Relaxed structures: F-43m BeTe(110) on P63/mmc WSe2(0001)

5 cells of BeTe(110) on 12 of WSe2(0001), with [1-1-1] along [11-20]; the film is strained by +1.2% and −0.8% in the plane and +0.1% along its normal. The learned potential PET-MAD placed the film on the substrate, for up to three pairs of terminations. DFT then relaxed up to 6 Å on each side of the interface, with the rest of the substrate held and the rest of the film rigid, and the same atoms of each slab alone.

The interface (50 Be, 96 Se, 50 Te and 48 W atoms), relaxed in r2SCAN+rVV10:
244
Lattice="-9.8979 0 0 3.2993 -11.4292 0 0 0 60.48" pbc="T T F"
Se -4.942 -10.484 7.802
Se -1.643 -10.484 7.802
Se 1.656 -10.484 7.802
Se -6.592 -7.626 7.802
Se -3.293 -7.626 7.802
Se 0.006 -7.626 7.802
Se -8.242 -4.769 7.802
Se -4.942 -4.769 7.802
Se -1.643 -4.769 7.802
Se -6.592 -1.912 7.802
Se -3.293 -1.912 7.802
Se 0.006 -1.912 7.802
W -6.595 -9.531 9.465
W -3.296 -9.531 9.465
W 0.004 -9.531 9.465
W -4.945 -6.674 9.465
W -1.646 -6.674 9.465
W 1.653 -6.674 9.465
W -6.595 -3.817 9.465
W -3.296 -3.817 9.465
W 0.004 -3.817 9.465
W -8.245 -0.959 9.465
W -4.945 -0.959 9.465
W -1.646 -0.959 9.465
Se -4.945 -10.484 11.126
Se -1.646 -10.484 11.126
Se 1.653 -10.484 11.126
Se -6.595 -7.627 11.126
Se -3.296 -7.627 11.126
Se 0.004 -7.627 11.126
Se -8.245 -4.769 11.126
Se -4.945 -4.769 11.126
Se -1.646 -4.769 11.126
Se -6.595 -1.912 11.126
Se -3.296 -1.912 11.126
Se 0.004 -1.912 11.126
Se -6.599 -9.524 14.442
Se -3.299 -9.524 14.442
Se 0 -9.524 14.442
Se -4.949 -6.667 14.442
Se -1.65 -6.667 14.442
Se 1.65 -6.667 14.442
Se -6.599 -3.81 14.442
Se -3.299 -3.81 14.442
Se 0 -3.81 14.442
Se -8.248 -0.952 14.442
Se -4.949 -0.952 14.442
Se -1.65 -0.952 14.442
W -4.949 -10.477 16.108
W -1.65 -10.477 16.108
W 1.65 -10.477 16.108
W -6.599 -7.619 16.108
W -3.299 -7.619 16.108
W 0 -7.619 16.108
W -8.248 -4.762 16.108
W -4.949 -4.762 16.108
W -1.65 -4.762 16.108
W -6.599 -1.905 16.108
W -3.299 -1.905 16.108
W 0 -1.905 16.108
Se -6.599 -9.524 17.774
Se -3.299 -9.524 17.774
Se 0 -9.524 17.774
Se -4.949 -6.667 17.774
Se -1.65 -6.667 17.774
Se 1.65 -6.667 17.774
Se -6.599 -3.81 17.774
Se -3.299 -3.81 17.774
Se 0 -3.81 17.774
Se -8.248 -0.952 17.774
Se -4.949 -0.952 17.774
Se -1.65 -0.952 17.774
Se -4.949 -10.477 20.983
Se -1.65 -10.477 20.983
Se 1.65 -10.477 20.983
Se -6.599 -7.619 20.983
Se -3.299 -7.619 20.983
Se 0 -7.619 20.983
Se -8.248 -4.762 20.983
Se -4.949 -4.762 20.983
Se -1.65 -4.762 20.983
Se -6.599 -1.905 20.983
Se -3.299 -1.905 20.983
Se 0 -1.905 20.983
W -6.599 -9.524 22.65
W -3.299 -9.524 22.65
W 0 -9.524 22.65
W -4.949 -6.667 22.65
W -1.65 -6.667 22.65
W 1.65 -6.667 22.65
W -6.599 -3.81 22.65
W -3.299 -3.81 22.65
W 0 -3.81 22.65
W -8.248 -0.952 22.65
W -4.949 -0.952 22.65
W -1.65 -0.952 22.65
Se -4.949 -10.477 24.316
Se -1.65 -10.477 24.316
Se 1.65 -10.477 24.316
Se -6.599 -7.619 24.316
Se -3.299 -7.619 24.316
Se 0 -7.619 24.316
Se -8.248 -4.762 24.316
Se -4.949 -4.762 24.316
Se -1.65 -4.762 24.316
Se -6.599 -1.905 24.316
Se -3.299 -1.905 24.316
Se 0 -1.905 24.316
Se -6.614 -9.511 27.601
Se -3.314 -9.515 27.585
Se -0.001 -9.507 27.597
Se -4.967 -6.655 27.587
Se -1.658 -6.654 27.593
Se 1.636 -6.651 27.604
Se -6.614 -3.798 27.592
Se -3.306 -3.796 27.591
Se -0.009 -3.795 27.603
Se -8.269 -0.939 27.596
Se -4.959 -0.94 27.584
Se -1.66 -0.938 27.604
W -1.656 -10.463 29.247
W -3.318 -7.608 29.25
W -4.962 -10.465 29.261
W 1.639 -10.463 29.273
W -6.61 -7.604 29.265
W -0.012 -7.607 29.268
W -4.956 -4.751 29.251
W -8.26 -4.747 29.271
W -1.66 -4.749 29.262
W -6.611 -1.886 29.251
W -3.316 -1.894 29.26
W -0.012 -1.894 29.271
Se -6.605 -9.506 30.933
Se -3.302 -9.515 30.907
Se -0.017 -9.513 30.938
Se -1.676 -6.658 30.913
Se 1.639 -6.653 30.939
Se -4.959 -6.65 30.927
Se -6.596 -3.788 30.91
Se -3.313 -3.8 30.927
Se -0.014 -3.799 30.941
Se -8.255 -0.939 30.935
Se -4.968 -0.931 30.913
Se -1.671 -0.946 30.931
Te 2.564 -11.14 34.462
Te -4.043 -8.84 34.473
Te -0.722 -6.563 34.484
Te -7.339 -4.289 34.485
Te -4.02 -2.011 34.469
Be -5.039 -10.915 35.061
Be -1.742 -8.626 35.066
Be 1.567 -6.354 35.084
Be -5.039 -4.067 35.072
Be -1.728 -1.78 35.07
Be 1.791 -10.102 36.545
Be -4.805 -0.957 36.541
Te -0.675 -10.094 36.598
Te -7.266 -7.814 36.614
Be -4.807 -7.814 36.56
Te -3.971 -5.523 36.61
Be -1.507 -5.526 36.558
Be -8.107 -3.241 36.558
Te -0.67 -3.236 36.613
Te -7.27 -0.948 36.599
Be -4.817 -11.229 38.603
Te 2.614 -11.22 38.583
Te -3.982 -8.937 38.588
Be -1.518 -8.944 38.603
Be 1.779 -6.657 38.607
Te -0.685 -6.65 38.588
Te -7.283 -4.364 38.588
Be -4.818 -4.369 38.607
Te -3.985 -2.075 38.583
Be -1.52 -2.083 38.607
Te -0.681 -10.084 40.586
Be 1.783 -10.09 40.587
Te -7.279 -7.798 40.586
Be -4.815 -7.804 40.587
Te -3.98 -5.512 40.586
Be -1.516 -5.518 40.587
Be -8.115 -3.232 40.587
Te -0.681 -3.226 40.586
Te -7.279 -0.94 40.586
Be -4.815 -0.946 40.587
Be -4.815 -11.233 42.585
Te 2.619 -11.227 42.584
Te -3.98 -8.941 42.584
Be -1.516 -8.947 42.585
Te -0.681 -6.655 42.584
Be 1.783 -6.661 42.585
Te -7.279 -4.369 42.584
Be -4.815 -4.375 42.585
Te -3.98 -2.083 42.584
Be -1.516 -2.089 42.585
Te -0.681 -10.084 44.583
Be 1.783 -10.09 44.584
Te -7.279 -7.798 44.583
Be -4.815 -7.804 44.584
Te -3.98 -5.512 44.583
Be -1.516 -5.518 44.584
Be -8.115 -3.232 44.584
Te -0.681 -3.226 44.583
Te -7.279 -0.94 44.583
Be -4.815 -0.946 44.584
Be -4.815 -11.233 46.582
Te 2.619 -11.227 46.581
Te -3.98 -8.941 46.581
Be -1.516 -8.947 46.582
Te -0.681 -6.655 46.581
Be 1.783 -6.661 46.582
Te -7.279 -4.369 46.581
Be -4.815 -4.375 46.582
Te -3.98 -2.083 46.581
Be -1.516 -2.089 46.582
Te -0.686 -10.08 48.579
Be 1.777 -10.085 48.554
Te -7.284 -7.794 48.579
Be -4.821 -7.8 48.554
Te -3.985 -5.508 48.579
Be -1.522 -5.514 48.554
Be -8.121 -3.228 48.554
Te -0.686 -3.222 48.579
Te -7.284 -0.936 48.579
Be -4.821 -0.942 48.554
Te 2.615 -11.225 50.549
Te -3.983 -8.939 50.549
Te -0.684 -6.654 50.549
Te -7.283 -4.368 50.549
Te -3.983 -2.082 50.549
Be -4.815 -11.236 50.622
Be -1.516 -8.95 50.622
Be 1.783 -6.664 50.622
Be -4.816 -4.379 50.622
Be -1.516 -2.093 50.622
Be 1.536 -9.751 52.066
Be -5.063 -7.465 52.066
Be -1.763 -5.179 52.066
Be -8.362 -2.893 52.066
Be -5.063 -0.607 52.066
Te -0.747 -9.988 52.699
Te -7.346 -7.702 52.699
Te -4.046 -5.416 52.699
Te -0.747 -3.13 52.699
Te -7.346 -0.845 52.699

The strained slab of F-43m BeTe(110) alone (50 Be and 50 Te atoms), relaxed in r2SCAN+rVV10:
100
Lattice="-9.8979 0 0 3.2993 -11.4292 0 0 0 32" pbc="T T F"
Te 2.561 -11.131 6.885
Te -4.038 -8.845 6.885
Te -0.738 -6.559 6.885
Te -7.337 -4.274 6.885
Te -4.038 -1.988 6.885
Be -5.055 -10.891 7.519
Be -1.756 -8.605 7.519
Be 1.544 -6.32 7.518
Be -5.055 -4.034 7.519
Be -1.756 -1.748 7.519
Te -0.678 -10.083 9.038
Be 1.79 -10.094 8.963
Te -7.277 -7.797 9.038
Be -4.809 -7.808 8.963
Te -3.977 -5.512 9.038
Be -1.51 -5.523 8.963
Be -8.108 -3.237 8.963
Te -0.678 -3.226 9.038
Be -4.809 -0.951 8.963
Te -7.276 -0.94 9.038
Be -4.821 -11.223 11.032
Te 2.616 -11.22 11.007
Te -3.983 -8.934 11.007
Be -1.521 -8.937 11.032
Be 1.778 -6.651 11.032
Te -0.684 -6.648 11.007
Te -7.282 -4.363 11.007
Be -4.821 -4.365 11.032
Te -3.983 -2.077 11.007
Be -1.521 -2.079 11.032
Te -0.676 -10.084 13.002
Be 1.788 -10.09 13.003
Te -7.274 -7.799 13.002
Be -4.81 -7.804 13.003
Te -3.975 -5.513 13.002
Be -1.511 -5.519 13.003
Be -8.11 -3.233 13.003
Te -0.676 -3.227 13.002
Te -7.274 -0.941 13.002
Be -4.81 -0.947 13.003
Be -4.81 -11.233 15.002
Te 2.624 -11.227 15.001
Te -3.975 -8.941 15.001
Be -1.511 -8.947 15.002
Te -0.676 -6.656 15.001
Be 1.788 -6.662 15.002
Te -7.274 -4.37 15.001
Be -4.81 -4.376 15.002
Te -3.975 -2.084 15.001
Be -1.511 -2.09 15.002
Te -0.676 -10.084 16.999
Be 1.788 -10.09 17
Te -7.274 -7.799 16.999
Be -4.81 -7.804 17
Te -3.975 -5.513 16.999
Be -1.511 -5.519 17
Be -8.11 -3.233 17
Te -0.676 -3.227 16.999
Te -7.274 -0.941 16.999
Be -4.81 -0.947 17
Be -4.81 -11.233 18.999
Te 2.624 -11.227 18.998
Te -3.975 -8.941 18.998
Be -1.511 -8.947 18.999
Te -0.676 -6.656 18.998
Be 1.788 -6.662 18.999
Te -7.274 -4.37 18.998
Be -4.81 -4.376 18.999
Te -3.975 -2.084 18.998
Be -1.511 -2.09 18.999
Te -0.68 -10.08 20.996
Be 1.782 -10.086 20.97
Te -7.279 -7.795 20.996
Be -4.816 -7.8 20.97
Te -3.98 -5.509 20.996
Be -1.517 -5.514 20.97
Be -8.116 -3.228 20.97
Te -0.681 -3.223 20.996
Te -7.279 -0.937 20.996
Be -4.816 -0.943 20.97
Be -4.81 -11.237 23.038
Te 2.62 -11.226 22.965
Be -1.511 -8.951 23.038
Te -3.978 -8.94 22.965
Te -0.679 -6.654 22.965
Be 1.788 -6.665 23.038
Te -7.277 -4.369 22.965
Be -4.81 -4.379 23.038
Te -3.978 -2.083 22.965
Be -1.511 -2.093 23.038
Be 1.541 -9.751 24.482
Be -5.058 -7.465 24.482
Be -1.758 -5.179 24.482
Be -8.357 -2.894 24.482
Be -5.058 -0.608 24.482
Te -0.742 -9.989 25.115
Te -7.34 -7.703 25.115
Te -4.041 -5.417 25.115
Te -0.742 -3.131 25.115
Te -7.34 -0.845 25.115
